Relaxed structures from a DFT study of O2 adsorbed on Ir(111) precovered with 1.9 (EtCp) per nm²

They can include metastable forms and reference structures, such as a clean host or a free molecule. Learned potentials proposed many of the starting structures, and made any amorphous part.

A slab (C21H27Ir150O2), relaxed in rev-vdW-DF2 with the first 100 atoms held:
200
Lattice="13.643 0 0 -6.8215 11.8152 0 0 0 30" pbc="T T F"
Ir 1.364 0.788 6
Ir 4.093 0.788 6
Ir 6.821 0.788 6
Ir 9.55 0.788 6
Ir 12.279 0.788 6
Ir 0 3.151 6
Ir 2.729 3.151 6
Ir 5.457 3.151 6
Ir 8.186 3.151 6
Ir 10.914 3.151 6
Ir -1.364 5.514 6
Ir 1.364 5.514 6
Ir 4.093 5.514 6
Ir 6.822 5.514 6
Ir 9.55 5.514 6
Ir -2.729 7.877 6
Ir 0 7.877 6
Ir 2.729 7.877 6
Ir 5.457 7.877 6
Ir 8.186 7.877 6
Ir -4.093 10.24 6
Ir -1.364 10.24 6
Ir 1.364 10.24 6
Ir 4.093 10.24 6
Ir 6.822 10.24 6
Ir 0 0 8.228
Ir 2.729 0 8.228
Ir 5.457 0 8.228
Ir 8.186 0 8.228
Ir 10.914 0 8.228
Ir -1.364 2.363 8.228
Ir 1.364 2.363 8.228
Ir 4.093 2.363 8.228
Ir 6.822 2.363 8.228
Ir 9.55 2.363 8.228
Ir -2.729 4.726 8.228
Ir 0 4.726 8.228
Ir 2.729 4.726 8.228
Ir 5.457 4.726 8.228
Ir 8.186 4.726 8.228
Ir -4.093 7.089 8.228
Ir -1.364 7.089 8.228
Ir 1.364 7.089 8.228
Ir 4.093 7.089 8.228
Ir 6.821 7.089 8.228
Ir -5.457 9.452 8.228
Ir -2.729 9.452 8.228
Ir 0 9.452 8.228
Ir 2.729 9.452 8.228
Ir 5.457 9.452 8.228
Ir 0 1.575 10.456
Ir 2.729 1.575 10.456
Ir 5.457 1.575 10.456
Ir 8.186 1.575 10.456
Ir 10.914 1.575 10.456
Ir -1.364 3.938 10.456
Ir 1.364 3.938 10.456
Ir 4.093 3.938 10.456
Ir 6.822 3.938 10.456
Ir 9.55 3.938 10.456
Ir -2.729 6.301 10.456
Ir 0 6.301 10.456
Ir 2.729 6.301 10.456
Ir 5.457 6.301 10.456
Ir 8.186 6.301 10.456
Ir -4.093 8.665 10.456
Ir -1.364 8.665 10.456
Ir 1.364 8.665 10.456
Ir 4.093 8.665 10.456
Ir 6.821 8.665 10.456
Ir -5.457 11.027 10.456
Ir -2.729 11.027 10.456
Ir 0 11.027 10.456
Ir 2.729 11.027 10.456
Ir 5.457 11.027 10.456
Ir 1.364 0.788 12.684
Ir 4.093 0.788 12.684
Ir 6.821 0.788 12.684
Ir 9.55 0.788 12.684
Ir 12.279 0.788 12.684
Ir 0 3.151 12.684
Ir 2.729 3.151 12.684
Ir 5.457 3.151 12.684
Ir 8.186 3.151 12.684
Ir 10.914 3.151 12.684
Ir -1.364 5.514 12.684
Ir 1.364 5.514 12.684
Ir 4.093 5.514 12.684
Ir 6.822 5.514 12.684
Ir 9.55 5.514 12.684
Ir -2.729 7.877 12.684
Ir 0 7.877 12.684
Ir 2.729 7.877 12.684
Ir 5.457 7.877 12.684
Ir 8.186 7.877 12.684
Ir -4.093 10.24 12.684
Ir -1.364 10.24 12.684
Ir 1.364 10.24 12.684
Ir 4.093 10.24 12.684
Ir 6.822 10.24 12.684
Ir 5.45 0.006 14.886
Ir -1.356 2.362 14.887
Ir 1.364 2.358 14.897
Ir 4.094 2.378 14.903
Ir 6.835 2.366 14.938
Ir 9.525 2.352 14.92
Ir -2.728 4.739 14.903
Ir 0.004 4.744 14.902
Ir 2.744 4.714 14.911
Ir 5.457 4.718 14.911
Ir 8.179 4.712 14.908
Ir -4.084 7.074 14.916
Ir -1.364 7.082 14.914
Ir 1.359 7.077 14.905
Ir 4.101 7.085 14.902
Ir 6.816 7.085 14.905
Ir -2.73 9.44 14.89
Ir -0.005 9.432 14.89
Ir -5.459 9.463 14.906
Ir 2.728 9.472 14.926
Ir 5.46 9.464 14.901
Ir -4.113 11.801 14.912
Ir 1.358 11.808 14.881
Ir 4.081 11.788 14.937
Ir 6.818 11.811 14.908
Ir 5.454 1.532 17.044
Ir 10.938 1.631 17.028
Ir -1.355 3.917 17.041
Ir 6.819 8.64 17.048
Ir -4.106 8.666 17.046
Ir -0.052 11.008 17.042
Ir 0.01 1.609 17.149
Ir 2.744 1.581 17.055
Ir 1.37 3.932 17.061
Ir 9.557 3.935 17.072
Ir 2.719 6.315 17.051
Ir 8.199 6.31 17.056
Ir 1.39 8.678 17.054
Ir 4.083 8.653 17.068
Ir -2.721 11.027 17.062
Ir 8.222 1.552 17.16
Ir 5.455 6.332 17.168
Ir -1.367 8.698 17.159
Ir 2.709 11.038 17.189
Ir 5.444 11.025 17.237
Ir 4.07 3.934 17.27
Ir 6.847 3.94 17.26
Ir -2.75 6.303 17.288
Ir 0.027 6.304 17.262
Ir -5.437 11.022 17.28
O 8.54 1.04 19.059
O 2.365 11.572 19.072
C 12.44 0.134 19.237
C -0.003 1.039 19.207
C 5.454 5.746 19.222
C -0.156 7.218 19.243
C -1.341 8.146 19.227
C 1.166 0.092 19.266
C 4.733 3.442 19.308
C 6.223 3.455 19.303
C 4.278 4.806 19.266
C 6.645 4.828 19.263
C -2.08 5.845 19.32
C -0.59 5.849 19.304
C -2.523 7.213 19.282
C 7.522 10.548 19.313
C 6.033 10.575 19.299
H -2.649 10.73 19.497
H 11.47 0.477 19.608
H 0.8 7.566 19.644
H 2.122 0.414 19.687
H 4.171 2.616 19.745
H 6.81 2.636 19.724
H -0.01 5.039 19.748
H 3.322 5.135 19.679
H 7.6 5.174 19.665
H -3.48 7.54 19.692
H 5.433 9.777 19.736
H -2.645 5.025 19.767
H -5.568 9.72 19.759
H -0.88 2.826 19.998
H 0.891 2.82 20.006
H 4.566 7.532 20.016
H 6.335 7.528 20.022
H -0.348 9.86 20.047
C 0.001 2.192 20.199
C 5.448 6.899 20.216
C -1.244 9.256 20.274
C -2.452 10.169 20.433
H -3.367 9.61 20.686
H -1.047 8.763 21.249
H -2.275 10.903 21.233
C -0.011 1.72 21.659
C 5.443 6.428 21.676
H 0.872 1.103 21.887
H 12.737 1.118 21.876
H 4.55 5.824 21.899
H 6.327 5.812 21.901
H -0.008 2.578 22.348
H 5.447 7.287 22.363

A slab (C21H27Ir150O2), relaxed in rev-vdW-DF2 with the first 100 atoms held:
200
Lattice="13.643 0 0 -6.8215 11.8152 0 0 0 30" pbc="T T F"
Ir 1.364 0.788 6
Ir 4.093 0.788 6
Ir 6.821 0.788 6
Ir 9.55 0.788 6
Ir 12.279 0.788 6
Ir 0 3.151 6
Ir 2.729 3.151 6
Ir 5.457 3.151 6
Ir 8.186 3.151 6
Ir 10.914 3.151 6
Ir -1.364 5.514 6
Ir 1.364 5.514 6
Ir 4.093 5.514 6
Ir 6.822 5.514 6
Ir 9.55 5.514 6
Ir -2.729 7.877 6
Ir 0 7.877 6
Ir 2.729 7.877 6
Ir 5.457 7.877 6
Ir 8.186 7.877 6
Ir -4.093 10.24 6
Ir -1.364 10.24 6
Ir 1.364 10.24 6
Ir 4.093 10.24 6
Ir 6.822 10.24 6
Ir 0 0 8.228
Ir 2.729 0 8.228
Ir 5.457 0 8.228
Ir 8.186 0 8.228
Ir 10.914 0 8.228
Ir -1.364 2.363 8.228
Ir 1.364 2.363 8.228
Ir 4.093 2.363 8.228
Ir 6.822 2.363 8.228
Ir 9.55 2.363 8.228
Ir -2.729 4.726 8.228
Ir 0 4.726 8.228
Ir 2.729 4.726 8.228
Ir 5.457 4.726 8.228
Ir 8.186 4.726 8.228
Ir -4.093 7.089 8.228
Ir -1.364 7.089 8.228
Ir 1.364 7.089 8.228
Ir 4.093 7.089 8.228
Ir 6.821 7.089 8.228
Ir -5.457 9.452 8.228
Ir -2.729 9.452 8.228
Ir 0 9.452 8.228
Ir 2.729 9.452 8.228
Ir 5.457 9.452 8.228
Ir 0 1.575 10.456
Ir 2.729 1.575 10.456
Ir 5.457 1.575 10.456
Ir 8.186 1.575 10.456
Ir 10.914 1.575 10.456
Ir -1.364 3.938 10.456
Ir 1.364 3.938 10.456
Ir 4.093 3.938 10.456
Ir 6.822 3.938 10.456
Ir 9.55 3.938 10.456
Ir -2.729 6.301 10.456
Ir 0 6.301 10.456
Ir 2.729 6.301 10.456
Ir 5.457 6.301 10.456
Ir 8.186 6.301 10.456
Ir -4.093 8.665 10.456
Ir -1.364 8.665 10.456
Ir 1.364 8.665 10.456
Ir 4.093 8.665 10.456
Ir 6.821 8.665 10.456
Ir -5.457 11.027 10.456
Ir -2.729 11.027 10.456
Ir 0 11.027 10.456
Ir 2.729 11.027 10.456
Ir 5.457 11.027 10.456
Ir 1.364 0.788 12.684
Ir 4.093 0.788 12.684
Ir 6.821 0.788 12.684
Ir 9.55 0.788 12.684
Ir 12.279 0.788 12.684
Ir 0 3.151 12.684
Ir 2.729 3.151 12.684
Ir 5.457 3.151 12.684
Ir 8.186 3.151 12.684
Ir 10.914 3.151 12.684
Ir -1.364 5.514 12.684
Ir 1.364 5.514 12.684
Ir 4.093 5.514 12.684
Ir 6.822 5.514 12.684
Ir 9.55 5.514 12.684
Ir -2.729 7.877 12.684
Ir 0 7.877 12.684
Ir 2.729 7.877 12.684
Ir 5.457 7.877 12.684
Ir 8.186 7.877 12.684
Ir -4.093 10.24 12.684
Ir -1.364 10.24 12.684
Ir 1.364 10.24 12.684
Ir 4.093 10.24 12.684
Ir 6.822 10.24 12.684
Ir 5.45 0.006 14.887
Ir -1.356 2.362 14.887
Ir 1.364 2.359 14.899
Ir 4.094 2.379 14.903
Ir 6.835 2.366 14.939
Ir 9.525 2.352 14.919
Ir -2.728 4.739 14.903
Ir 0.004 4.747 14.905
Ir 2.744 4.714 14.912
Ir 5.457 4.718 14.911
Ir 8.179 4.712 14.908
Ir -4.085 7.075 14.916
Ir -1.364 7.081 14.91
Ir 1.359 7.077 14.904
Ir 4.101 7.086 14.903
Ir 6.815 7.085 14.905
Ir -2.73 9.441 14.891
Ir -0.003 9.434 14.889
Ir -5.459 9.464 14.907
Ir 2.729 9.473 14.926
Ir 5.46 9.464 14.902
Ir -4.113 11.802 14.91
Ir 1.358 11.808 14.881
Ir 4.082 11.788 14.937
Ir 6.818 11.811 14.909
Ir 5.452 1.53 17.045
Ir 10.938 1.631 17.028
Ir -1.356 3.918 17.042
Ir 6.819 8.64 17.048
Ir -4.107 8.67 17.048
Ir -0.054 11.006 17.042
Ir 0.009 1.608 17.147
Ir 2.744 1.58 17.055
Ir 1.369 3.933 17.063
Ir 9.556 3.934 17.071
Ir 2.717 6.314 17.052
Ir 8.197 6.31 17.055
Ir -1.37 8.69 17.138
Ir 1.391 8.678 17.054
Ir 4.084 8.653 17.068
Ir -2.722 11.026 17.064
Ir 8.221 1.552 17.16
Ir 5.454 6.332 17.167
Ir 2.709 11.038 17.189
Ir 5.446 11.024 17.24
Ir 4.07 3.933 17.27
Ir 6.847 3.939 17.26
Ir -2.751 6.298 17.28
Ir 0.026 6.305 17.271
Ir -5.434 11.023 17.284
O 8.54 1.039 19.058
O 2.364 11.571 19.072
C 12.443 0.132 19.238
C -0.005 1.045 19.206
C 5.453 5.747 19.221
C -1.371 8.167 19.206
C 1.169 0.105 19.268
C 4.734 3.443 19.308
C 6.223 3.457 19.303
C 4.278 4.806 19.265
C 6.645 4.83 19.262
C -2.088 5.861 19.319
C -0.596 5.881 19.315
C -2.543 7.224 19.263
C -0.177 7.255 19.255
C 6.044 10.577 19.302
C 7.534 10.557 19.319
H 11.472 0.471 19.612
H 0.778 7.614 19.648
H 2.125 0.434 19.683
H 4.173 2.617 19.746
H 6.812 2.64 19.726
H 3.321 5.135 19.678
H 7.6 5.178 19.664
H -3.501 7.555 19.67
H 5.449 9.776 19.741
H -2.648 5.04 19.77
H -0.013 5.08 19.77
H -5.549 9.736 19.768
H -0.892 2.833 19.984
H 0.878 2.834 19.999
H 4.564 7.535 20.014
H 6.333 7.529 20.022
H -2.261 9.971 19.96
H -0.498 9.979 19.966
C -0.009 2.204 20.192
C 5.446 6.9 20.214
C -1.377 9.343 20.172
C -1.378 8.901 21.641
C -0.026 1.74 21.655
C 5.439 6.43 21.675
H 0.859 1.129 21.893
H 12.724 1.136 21.871
H 4.546 5.826 21.897
H 6.323 5.814 21.902
H -2.265 8.292 21.878
H -0.487 8.3 21.879
H -0.031 2.603 22.338
H -1.381 9.774 22.31
H 5.442 7.289 22.362

A slab (C21H27Ir150O2), relaxed in rev-vdW-DF2 with the first 100 atoms held:
200
Lattice="13.643 0 0 -6.8215 11.8152 0 0 0 30" pbc="T T F"
Ir 1.364 0.788 6
Ir 4.093 0.788 6
Ir 6.821 0.788 6
Ir 9.55 0.788 6
Ir 12.279 0.788 6
Ir 0 3.151 6
Ir 2.729 3.151 6
Ir 5.457 3.151 6
Ir 8.186 3.151 6
Ir 10.914 3.151 6
Ir -1.364 5.514 6
Ir 1.364 5.514 6
Ir 4.093 5.514 6
Ir 6.822 5.514 6
Ir 9.55 5.514 6
Ir -2.729 7.877 6
Ir 0 7.877 6
Ir 2.729 7.877 6
Ir 5.457 7.877 6
Ir 8.186 7.877 6
Ir -4.093 10.24 6
Ir -1.364 10.24 6
Ir 1.364 10.24 6
Ir 4.093 10.24 6
Ir 6.822 10.24 6
Ir 0 0 8.228
Ir 2.729 0 8.228
Ir 5.457 0 8.228
Ir 8.186 0 8.228
Ir 10.914 0 8.228
Ir -1.364 2.363 8.228
Ir 1.364 2.363 8.228
Ir 4.093 2.363 8.228
Ir 6.822 2.363 8.228
Ir 9.55 2.363 8.228
Ir -2.729 4.726 8.228
Ir 0 4.726 8.228
Ir 2.729 4.726 8.228
Ir 5.457 4.726 8.228
Ir 8.186 4.726 8.228
Ir -4.093 7.089 8.228
Ir -1.364 7.089 8.228
Ir 1.364 7.089 8.228
Ir 4.093 7.089 8.228
Ir 6.821 7.089 8.228
Ir -5.457 9.452 8.228
Ir -2.729 9.452 8.228
Ir 0 9.452 8.228
Ir 2.729 9.452 8.228
Ir 5.457 9.452 8.228
Ir 0 1.575 10.456
Ir 2.729 1.575 10.456
Ir 5.457 1.575 10.456
Ir 8.186 1.575 10.456
Ir 10.914 1.575 10.456
Ir -1.364 3.938 10.456
Ir 1.364 3.938 10.456
Ir 4.093 3.938 10.456
Ir 6.822 3.938 10.456
Ir 9.55 3.938 10.456
Ir -2.729 6.301 10.456
Ir 0 6.301 10.456
Ir 2.729 6.301 10.456
Ir 5.457 6.301 10.456
Ir 8.186 6.301 10.456
Ir -4.093 8.665 10.456
Ir -1.364 8.665 10.456
Ir 1.364 8.665 10.456
Ir 4.093 8.665 10.456
Ir 6.821 8.665 10.456
Ir -5.457 11.027 10.456
Ir -2.729 11.027 10.456
Ir 0 11.027 10.456
Ir 2.729 11.027 10.456
Ir 5.457 11.027 10.456
Ir 1.364 0.788 12.684
Ir 4.093 0.788 12.684
Ir 6.821 0.788 12.684
Ir 9.55 0.788 12.684
Ir 12.279 0.788 12.684
Ir 0 3.151 12.684
Ir 2.729 3.151 12.684
Ir 5.457 3.151 12.684
Ir 8.186 3.151 12.684
Ir 10.914 3.151 12.684
Ir -1.364 5.514 12.684
Ir 1.364 5.514 12.684
Ir 4.093 5.514 12.684
Ir 6.822 5.514 12.684
Ir 9.55 5.514 12.684
Ir -2.729 7.877 12.684
Ir 0 7.877 12.684
Ir 2.729 7.877 12.684
Ir 5.457 7.877 12.684
Ir 8.186 7.877 12.684
Ir -4.093 10.24 12.684
Ir -1.364 10.24 12.684
Ir 1.364 10.24 12.684
Ir 4.093 10.24 12.684
Ir 6.822 10.24 12.684
Ir 5.45 0.006 14.885
Ir 13.635 0.003 14.911
Ir -1.351 2.36 14.892
Ir 1.351 2.36 14.913
Ir 4.094 2.379 14.9
Ir 6.834 2.367 14.938
Ir 9.524 2.353 14.921
Ir -2.728 4.739 14.903
Ir 0.004 4.742 14.902
Ir 2.745 4.714 14.912
Ir 5.457 4.72 14.912
Ir 8.176 4.716 14.908
Ir -4.086 7.075 14.914
Ir -1.365 7.08 14.91
Ir 1.358 7.075 14.903
Ir 4.101 7.086 14.904
Ir 6.815 7.086 14.903
Ir -2.728 9.441 14.892
Ir -0.003 9.434 14.888
Ir -5.461 9.459 14.901
Ir 2.729 9.471 14.924
Ir 5.455 9.467 14.91
Ir -4.108 11.812 14.898
Ir 1.359 11.807 14.88
Ir 4.084 11.793 14.931
Ir 5.446 1.529 17.044
Ir 10.931 1.626 17.024
Ir -1.358 3.928 17.037
Ir -4.116 8.675 17.048
Ir -0.057 11.009 17.038
Ir 2.748 1.577 17.052
Ir 1.372 3.945 17.063
Ir 9.556 3.937 17.069
Ir 2.716 6.317 17.053
Ir 8.197 6.314 17.056
Ir 6.822 8.647 17.055
Ir -1.365 8.691 17.142
Ir 1.389 8.676 17.051
Ir 4.084 8.656 17.074
Ir -2.731 11.029 17.062
Ir 8.221 1.557 17.155
Ir 5.456 6.333 17.166
Ir -5.434 11.012 17.163
Ir 2.698 11.037 17.173
Ir 0.022 1.606 17.265
Ir 4.074 3.939 17.272
Ir 6.847 3.942 17.26
Ir -2.752 6.303 17.28
Ir 0.024 6.302 17.27
Ir 5.447 11.011 17.259
O 8.511 1.031 19.052
O 2.286 11.541 19.061
C 5.462 5.758 19.222
C -1.336 8.149 19.209
C -5.932 11.309 19.218
C 12.177 0.013 19.301
C 0.689 0.985 19.258
C -0.715 1.297 19.303
C 4.736 3.456 19.31
C 6.226 3.465 19.304
C 4.284 4.821 19.267
C 6.651 4.837 19.263
C -0.609 5.848 19.311
C -2.1 5.858 19.318
C -2.527 7.23 19.265
C -0.16 7.213 19.256
C 6.313 10.759 19.265
H 1.464 1.637 19.667
H -1.136 2.201 19.744
H 4.175 2.63 19.749
H 6.811 2.646 19.727
H 3.328 5.151 19.679
H 7.607 5.182 19.663
H -3.481 7.577 19.671
H 0.798 7.553 19.658
H 6.116 9.767 19.676
H 4.345 11.747 19.706
H -2.676 5.049 19.77
H -0.039 5.03 19.757
H -2.132 10.006 19.945
H 6.372 7.522 20.02
H 4.605 7.572 19.998
H -4.803 9.656 19.993
H -0.375 9.899 19.996
H -3.951 11.2 20.025
C 5.468 6.916 20.21
C -1.299 9.323 20.178
C -4.933 10.732 20.209
C -1.371 8.884 21.646
C 5.441 6.455 21.673
C -5.351 10.932 21.672
H 1.358 0.185 21.914
H 6.307 5.818 21.909
H 4.531 5.877 21.895
H -0.537 8.214 21.907
H -2.31 8.349 21.861
H 7.331 10.439 21.886
H -1.321 9.756 22.314
H 5.462 7.319 22.354
H -4.596 10.511 22.353

A slab (C21H27Ir150O2), relaxed in rev-vdW-DF2 with the first 100 atoms held:
200
Lattice="13.643 0 0 -6.8215 11.8152 0 0 0 30" pbc="T T F"
Ir 1.364 0.788 6
Ir 4.093 0.788 6
Ir 6.821 0.788 6
Ir 9.55 0.788 6
Ir 12.279 0.788 6
Ir 0 3.151 6
Ir 2.729 3.151 6
Ir 5.457 3.151 6
Ir 8.186 3.151 6
Ir 10.914 3.151 6
Ir -1.364 5.514 6
Ir 1.364 5.514 6
Ir 4.093 5.514 6
Ir 6.822 5.514 6
Ir 9.55 5.514 6
Ir -2.729 7.877 6
Ir 0 7.877 6
Ir 2.729 7.877 6
Ir 5.457 7.877 6
Ir 8.186 7.877 6
Ir -4.093 10.24 6
Ir -1.364 10.24 6
Ir 1.364 10.24 6
Ir 4.093 10.24 6
Ir 6.822 10.24 6
Ir 0 0 8.228
Ir 2.729 0 8.228
Ir 5.457 0 8.228
Ir 8.186 0 8.228
Ir 10.914 0 8.228
Ir -1.364 2.363 8.228
Ir 1.364 2.363 8.228
Ir 4.093 2.363 8.228
Ir 6.822 2.363 8.228
Ir 9.55 2.363 8.228
Ir -2.729 4.726 8.228
Ir 0 4.726 8.228
Ir 2.729 4.726 8.228
Ir 5.457 4.726 8.228
Ir 8.186 4.726 8.228
Ir -4.093 7.089 8.228
Ir -1.364 7.089 8.228
Ir 1.364 7.089 8.228
Ir 4.093 7.089 8.228
Ir 6.821 7.089 8.228
Ir -5.457 9.452 8.228
Ir -2.729 9.452 8.228
Ir 0 9.452 8.228
Ir 2.729 9.452 8.228
Ir 5.457 9.452 8.228
Ir 0 1.575 10.456
Ir 2.729 1.575 10.456
Ir 5.457 1.575 10.456
Ir 8.186 1.575 10.456
Ir 10.914 1.575 10.456
Ir -1.364 3.938 10.456
Ir 1.364 3.938 10.456
Ir 4.093 3.938 10.456
Ir 6.822 3.938 10.456
Ir 9.55 3.938 10.456
Ir -2.729 6.301 10.456
Ir 0 6.301 10.456
Ir 2.729 6.301 10.456
Ir 5.457 6.301 10.456
Ir 8.186 6.301 10.456
Ir -4.093 8.665 10.456
Ir -1.364 8.665 10.456
Ir 1.364 8.665 10.456
Ir 4.093 8.665 10.456
Ir 6.821 8.665 10.456
Ir -5.457 11.027 10.456
Ir -2.729 11.027 10.456
Ir 0 11.027 10.456
Ir 2.729 11.027 10.456
Ir 5.457 11.027 10.456
Ir 1.364 0.788 12.684
Ir 4.093 0.788 12.684
Ir 6.821 0.788 12.684
Ir 9.55 0.788 12.684
Ir 12.279 0.788 12.684
Ir 0 3.151 12.684
Ir 2.729 3.151 12.684
Ir 5.457 3.151 12.684
Ir 8.186 3.151 12.684
Ir 10.914 3.151 12.684
Ir -1.364 5.514 12.684
Ir 1.364 5.514 12.684
Ir 4.093 5.514 12.684
Ir 6.822 5.514 12.684
Ir 9.55 5.514 12.684
Ir -2.729 7.877 12.684
Ir 0 7.877 12.684
Ir 2.729 7.877 12.684
Ir 5.457 7.877 12.684
Ir 8.186 7.877 12.684
Ir -4.093 10.24 12.684
Ir -1.364 10.24 12.684
Ir 1.364 10.24 12.684
Ir 4.093 10.24 12.684
Ir 6.822 10.24 12.684
Ir 8.188 0.022 14.908
Ir 10.914 0.018 14.907
Ir 1.369 2.357 14.902
Ir 4.085 2.359 14.901
Ir 6.827 2.35 14.91
Ir 9.55 2.353 14.911
Ir 0.007 4.735 14.9
Ir 2.729 4.739 14.908
Ir 5.456 4.732 14.899
Ir 8.183 4.718 14.894
Ir 10.91 4.717 14.889
Ir -4.066 7.075 14.931
Ir -1.354 7.088 14.897
Ir 1.378 7.078 14.916
Ir 4.093 7.092 14.908
Ir 6.817 7.086 14.899
Ir 2.746 9.448 14.905
Ir 5.446 9.449 14.91
Ir -5.458 9.462 14.906
Ir -2.736 9.469 14.901
Ir 0.004 9.455 14.889
Ir -6.815 11.806 14.912
Ir -4.097 11.81 14.911
Ir -1.378 11.807 14.902
Ir 12.27 2.374 14.953
Ir 6.794 3.943 17.049
Ir -4.091 8.623 17.047
Ir 1.334 8.689 17.039
Ir 2.725 11.008 17.046
Ir -0.011 1.586 17.059
Ir 5.463 1.583 17.05
Ir 1.372 3.917 17.061
Ir 4.091 3.914 17.053
Ir 9.519 3.935 17.12
Ir -1.37 3.953 17.093
Ir -2.758 6.284 17.143
Ir 0.005 6.322 17.107
Ir 8.179 6.303 17.067
Ir -1.355 8.686 17.057
Ir 6.83 8.667 17.053
Ir -0.011 11.004 17.06
Ir 5.456 11.024 17.066
Ir 2.726 1.598 17.163
Ir 5.487 6.281 17.158
Ir 8.147 1.552 17.302
Ir 10.926 1.563 17.297
Ir 2.714 6.279 17.255
Ir 4.102 8.683 17.27
Ir -5.481 11.022 17.278
Ir -2.707 11.018 17.279
O -1.783 5.292 18.797
O -0.527 6.017 19.017
C 2.723 1.028 19.22
C 9.542 3.395 19.182
C 4.988 6.558 19.214
C 1.539 0.1 19.269
C 3.905 0.099 19.266
C 10.252 1.111 19.336
C 8.351 2.501 19.281
C 10.716 2.469 19.284
C 3.594 5.997 19.255
C 2.624 7.056 19.3
C 4.774 8.047 19.262
C 3.368 8.347 19.307
C -4.842 10.546 19.316
C -3.352 10.545 19.317
C 8.754 1.119 19.369
H 0.584 0.44 19.677
H 4.856 0.445 19.678
H 11.67 2.807 19.69
H 7.399 2.862 19.679
H 3.406 4.999 19.656
H 1.624 6.956 19.728
H 5.542 8.705 19.676
H 10.819 0.291 19.783
H 9.558 4.306 19.793
H 2.946 9.245 19.761
H -5.411 9.727 19.757
H -2.779 9.728 19.758
H 1.441 10.89 19.829
H 6.924 0.204 19.988
H 1.879 2.849 19.998
H 3.647 2.787 20.014
H 6.089 4.89 19.989
H 6.985 6.409 20.001
C 8.003 0.089 20.177
C 2.739 2.188 20.206
C 5.991 5.97 20.198
C 8.294 0.23 21.678
C 2.715 1.728 21.67
C 5.587 6.19 21.662
H 9.364 0.092 21.894
H 3.58 1.089 21.904
H 1.804 1.153 21.895
H 4.613 5.727 21.883
H 5.507 7.263 21.899
H 8.005 1.227 22.044
H 6.331 5.751 22.342
H 0.913 11.293 22.253
H 2.741 2.592 22.351
